Relaxed surfaces of SB2 (I41/amd)

Miller indices refer to the conventional cell with roughly a = 3.1 Å, c = 12.5 Å. A slab's termination, or an adsorbate's site, needn't be the most stable one. Unless it was free, the lattice is the bulk crystal's, which may come from another functional.

A (103) slab (20 B and 10 S atoms), relaxed in r2SCAN:
30
Lattice="3.0582 0 0 -1.5291 7.9781 0 0 0 24.3741" pbc="T T F"
S 1.529 2.075 6.554
S 0 6.413 6.734
B 0 1.041 6.852
B 1.529 7.455 7.331
B 0 4.698 7.664
B 1.529 3.642 7.788
B 1.529 7.883 9.193
B 1.529 2.922 9.411
S 0 5.298 9.488
S 1.529 0.984 9.812
B 1.529 6.336 10.031
B 0 3.49 10.07
B 1.529 6.184 11.784
B 1.529 1.068 11.918
S 0 3.586 11.976
S 0 7.192 12.398
B 0 1.733 12.457
B 1.529 4.595 12.59
B 1.529 4.442 14.343
B 0 7.289 14.304
S 0 1.816 14.562
S 0 5.481 14.886
B 1.529 7.857 14.963
B 1.529 2.895 15.182
B 1.529 7.136 16.586
B 0 6.081 16.711
B 1.529 3.324 17.044
B 1.529 1.76 17.523
S 0 4.366 17.64
S 0 0.725 17.82

A (105) slab (48 B and 24 S atoms), relaxed in r2SCAN with the first 26 atoms held:
72
Lattice="6.1164 0 0 -1.5291 10.0528 0 0 0 25.5142" pbc="T T F"
B 1.529 3.039 10.771
B 4.587 3.039 10.771
B 1.529 1.328 11.122
B 4.587 1.328 11.122
B 0 5.773 11.619
B 3.058 5.773 11.619
S 0 3.825 11.692
S 3.058 3.825 11.692
S 1.529 8.27 12.188
S 4.587 8.27 12.188
B 1.529 6.321 12.261
B 4.587 6.321 12.261
B 1.529 0.713 12.757
B 4.587 0.713 12.757
B 0 9.055 13.108
B 3.058 9.055 13.108
B 0 3.447 13.604
B 3.058 3.447 13.604
S 0 1.499 13.677
S 3.058 1.499 13.677
B 1.529 3.995 14.246
B 4.587 3.995 14.246
S 1.529 5.944 14.174
S 4.587 5.944 14.174
B 0 8.44 14.743
B 3.058 8.44 14.743
B 4.668 7.666 7.235
B 5.108 6.115 7.264
B 0.517 5.733 7.5
S 3.043 8.479 7.591
S 0.076 8.57 7.699
B 4.61 0.293 7.906
B 1.526 0.359 7.943
S -0.014 2.908 8.126
S 3.06 2.919 8.123
B -0.003 1.021 8.215
B 3.073 0.99 8.286
B 1.487 5.319 8.796
B 4.613 5.33 8.763
B 1.518 3.592 9.122
B 4.585 3.616 9.116
S 3.037 6.144 9.615
B 3.053 8.1 9.615
B 0.014 8.124 9.676
S -0.016 6.167 9.769
S -0.003 0.534 10.204
S 3.062 0.548 10.223
B 4.584 8.642 10.274
B 1.539 8.661 10.282
B 3.06 6.722 15.101
B -0.001 6.691 15.179
B 3.059 1.105 15.556
B -0.001 1.168 15.575
S 1.528 9.239 15.65
S 4.589 9.259 15.663
S 1.552 3.644 16.134
S 4.561 3.648 16.136
B 1.568 1.686 16.194
B 4.549 1.688 16.195
B 3.053 4.593 16.689
B 0.003 6.085 16.903
B 3.054 6.242 16.873
B 0.003 4.175 17.204
B 1.526 8.94 17.633
B 4.595 8.865 17.639
S 4.592 6.919 17.827
S 1.526 6.953 17.832
B -0.034 9.62 17.964
B 3.098 9.606 17.964
B 0.001 2.526 18.078
S 1.556 1.486 18.2
S 4.566 1.479 18.198

A (116) slab (28 B and 14 S atoms), relaxed in r2SCAN:
42
Lattice="4.3249 0 0 0 9.2029 0 0 0 22.9746" pbc="T T F"
S 2.148 1.59 6.745
S 3.259 6.192 6.745
B 2.389 4.588 7.104
B 3.017 9.189 7.104
B 3.125 3.14 7.162
B 2.282 7.741 7.162
B 0.057 3.028 8.291
B 1.024 7.629 8.291
S 0.023 0.075 8.391
S 1.059 4.676 8.391
B 1.13 1.694 8.483
B 4.276 6.295 8.483
B 2.181 1.517 9.86
B 3.226 6.119 9.86
B 3.25 0.158 10.047
S 3.254 3.138 9.956
B 2.156 4.759 10.047
S 2.152 7.739 9.956
B 1.075 4.589 11.398
B 0.006 9.19 11.398
S 1.09 1.609 11.487
S 4.316 6.211 11.487
B 0.006 3.231 11.576
B 1.075 7.832 11.576
B 3.25 3.061 12.928
B 2.156 7.662 12.928
S 3.254 0.081 13.019
S 2.152 4.682 13.019
B 2.181 1.701 13.115
B 3.226 6.302 13.115
B 1.13 1.524 14.491
B 4.276 6.126 14.491
S 0.023 3.144 14.583
S 1.059 7.745 14.583
B 0.057 0.19 14.684
B 1.024 4.792 14.684
B 3.125 0.078 15.813
B 2.282 4.68 15.813
B 3.017 3.232 15.87
B 2.389 7.833 15.87
S 2.148 1.628 16.23
S 3.259 6.229 16.23

A (107) slab (56 B and 28 S atoms), relaxed in r2SCAN with the first 32 atoms held:
84
Lattice="6.1164 0 0 -1.5291 12.5369 0 0 0 24.5089" pbc="T T F"
B 1.529 6.167 10.307
B 4.587 6.167 10.307
B 1.529 4.422 10.383
B 4.587 4.422 10.383
B 1.529 11.783 10.705
B 4.587 11.783 10.705
S 0 1.181 10.942
S 3.058 1.181 10.942
S 0 6.797 11.34
S 3.058 6.797 11.34
B 0 8.732 11.577
B 3.058 8.732 11.577
B 1.529 3.556 11.899
B 4.587 3.556 11.899
B 1.529 1.811 11.975
B 4.587 1.811 11.975
B 1.529 9.172 12.297
B 4.587 9.172 12.297
S 1.529 11.107 12.534
S 4.587 11.107 12.534
S 0 4.186 12.932
S 3.058 4.186 12.932
B 0 6.121 13.169
B 3.058 6.121 13.169
B 1.529 0.945 13.492
B 4.587 0.945 13.492
B 0 11.737 13.567
B 3.058 11.737 13.567
B 1.529 6.561 13.89
B 4.587 6.561 13.89
S 1.529 8.496 14.126
S 4.587 8.496 14.126
S 1.529 0.143 7.356
B 4.586 3.426 7.391
B 1.53 3.464 7.408
B 1.46 11.511 7.353
B 4.656 11.511 7.353
S 3.058 12.464 7.39
B -0.896 9.925 7.544
B 0.896 9.925 7.544
B -0.006 4.325 7.566
B 3.064 4.334 7.565
S -0.001 6.285 7.6
S 3.06 6.31 7.602
B 1.53 1.844 8.211
B 4.587 1.818 8.211
B 1.49 8.74 8.619
B 4.626 8.741 8.619
B 1.518 6.925 8.694
B 4.599 6.927 8.696
B -0.013 1.924 9.105
B 3.072 1.926 9.105
S -0.006 3.801 9.435
S 3.064 3.804 9.434
S 3.058 9.377 9.659
S 0 9.361 9.764
B 0 11.214 10.222
B 3.058 11.21 10.184
S 0 1.613 14.555
S 3.058 1.613 14.555
B 0 3.61 14.787
B 3.058 3.611 14.787
B 0 8.966 15.202
B 3.058 8.966 15.202
B 0 10.792 15.176
B 3.058 10.792 15.176
B 1.529 3.99 15.569
B 4.587 3.99 15.568
S 1.529 6.273 15.797
S 4.587 6.273 15.797
S 1.529 11.402 16.224
S 4.587 11.402 16.224
B 0 7.45 16.346
B 3.058 7.448 16.345
B 0 0.777 16.383
B 3.058 0.777 16.383
B 1.529 1.465 16.824
B 4.587 1.466 16.824
S 1.529 3.234 17.312
S 4.588 3.234 17.312
B 0 7.79 17.985
B 3.058 7.79 17.985
S 1.529 8.063 18.988
S 4.587 8.063 18.988

A (105) slab (96 B and 48 S atoms), relaxed in r2SCAN:
144
Lattice="10.1685 0 0 1.8395 12.0937 0 0 0 25.8651" pbc="T T F"
S 10.811 10.737 6.401
B 8.071 0.044 7.354
B 9.541 9.668 7.362
B 2.039 10.524 7.648
S 8.912 1.642 7.707
S 9.296 4.775 7.683
S 9.864 7.887 7.704
B 8.06 10.297 7.652
B 8.309 11.971 7.651
B 0.585 1.45 7.905
B 0.941 4.495 7.906
B 1.506 7.517 7.892
S 3.326 2.573 8.075
S 3.773 5.611 8.063
S 4.29 8.656 8.057
S 4.742 11.643 8.057
B 1.436 2.879 8.242
B 1.884 5.899 8.235
B 2.4 8.926 8.174
B 2.859 11.934 8.188
B 5.504 0.652 8.813
B 6.912 9.835 8.814
B 4.231 3.99 8.979
B 4.693 7.023 8.981
B 3.81 0.956 9.067
B 5.208 10.052 9.064
B 5.823 3.75 9.216
B 6.287 6.784 9.214
B 8.477 1.832 9.635
B 8.992 4.82 9.593
B 9.391 7.824 9.632
B 9.724 10.893 9.576
S 6.521 2.093 9.71
S 6.995 5.124 9.719
S 7.448 8.156 9.704
S 7.842 11.181 9.87
S 1.896 8.994 10.147
B 8.736 0.208 10.215
S 0.993 2.946 10.194
S 1.458 5.962 10.184
B 10.118 9.294 10.218
S 2.35 12.015 10.156
B 9.237 3.244 10.281
B 9.702 6.253 10.279
B 3.216 1.044 10.714
B 3.728 4.07 10.749
B 4.183 7.109 10.748
B 4.602 10.133 10.705
B 1.523 1.304 11.102
B 2.017 4.338 11.088
B 2.465 7.369 11.073
B 2.905 10.382 11.089
B 6.16 2.155 11.664
S 4.234 2.436 11.658
B 6.63 5.181 11.698
S 4.708 5.469 11.664
B 7.085 8.204 11.661
S 5.161 8.515 11.652
B 7.504 11.229 11.712
S 5.585 11.52 11.68
S 8.392 0.255 12.186
S 8.869 3.292 12.2
S 9.343 6.319 12.193
S 9.78 9.347 12.188
B 6.47 0.559 12.299
B 6.943 3.578 12.296
B 7.421 6.614 12.29
B 7.852 9.632 12.307
B 1.415 4.432 12.749
B 1.871 7.456 12.742
B 2.3 10.47 12.75
B 0.92 1.4 12.751
B 9.393 1.657 13.116
B 9.887 4.69 13.114
B 10.347 7.713 13.115
B 10.776 10.727 13.123
B 3.864 2.512 13.57
B 4.337 5.531 13.566
B 4.795 8.552 13.558
B 5.225 11.57 13.575
S 1.938 2.798 13.665
S 2.415 5.835 13.679
S 2.866 8.836 13.677
S 3.304 11.864 13.672
S 6.099 0.62 14.201
B 4.177 0.908 14.167
S 6.573 3.654 14.207
B 4.647 3.935 14.201
S 7.062 6.663 14.185
B 5.143 6.955 14.154
S 7.486 9.668 14.213
B 5.562 9.979 14.204
B 8.79 1.751 14.777
B 9.284 4.786 14.763
B 9.741 7.802 14.776
B 10.181 10.814 14.792
B 7.079 2.02 15.116
B 8.464 11.075 15.117
B 7.592 5.046 15.151
B 8.045 8.05 15.16
B 1.57 2.846 15.584
B 2.071 5.881 15.65
B 2.529 8.89 15.647
B 2.945 11.93 15.586
S 9.35 0.127 15.681
S 9.814 3.144 15.671
S 10.297 6.169 15.709
S 10.751 9.19 15.718
S 4.805 7.003 15.995
S 3.812 0.965 16.146
S 4.287 3.997 16.155
B 2.33 4.257 16.23
S 5.198 10.027 16.161
B 3.256 10.36 16.233
B 1.815 1.269 16.273
B 2.923 7.29 16.289
B 4.984 2.34 16.649
B 6.359 11.399 16.651
B 6.997 5.133 16.798
B 7.439 8.131 16.801
B 6.576 2.099 16.886
B 7.954 11.16 16.884
B 5.303 5.438 17.052
B 5.735 8.348 17.051
B 8.923 0.191 17.63
B 9.371 3.211 17.623
B 9.788 6.25 17.677
B 10.247 9.257 17.691
S 7.034 0.478 17.803
S 7.482 3.516 17.791
S 7.905 6.54 17.808
S 8.357 9.528 17.809
B 9.866 1.595 17.959
B 10.222 4.639 17.96
B 11.14 10.666 17.973
S 1.511 1.315 18.182
S 1.895 4.447 18.158
B 4.338 6.212 18.214
B 10.608 7.659 18.217
B 4.587 7.886 18.213
S 2.783 10.296 18.161
B 2.736 6.046 18.511
B 3.106 8.515 18.503
S 1.835 7.446 19.464
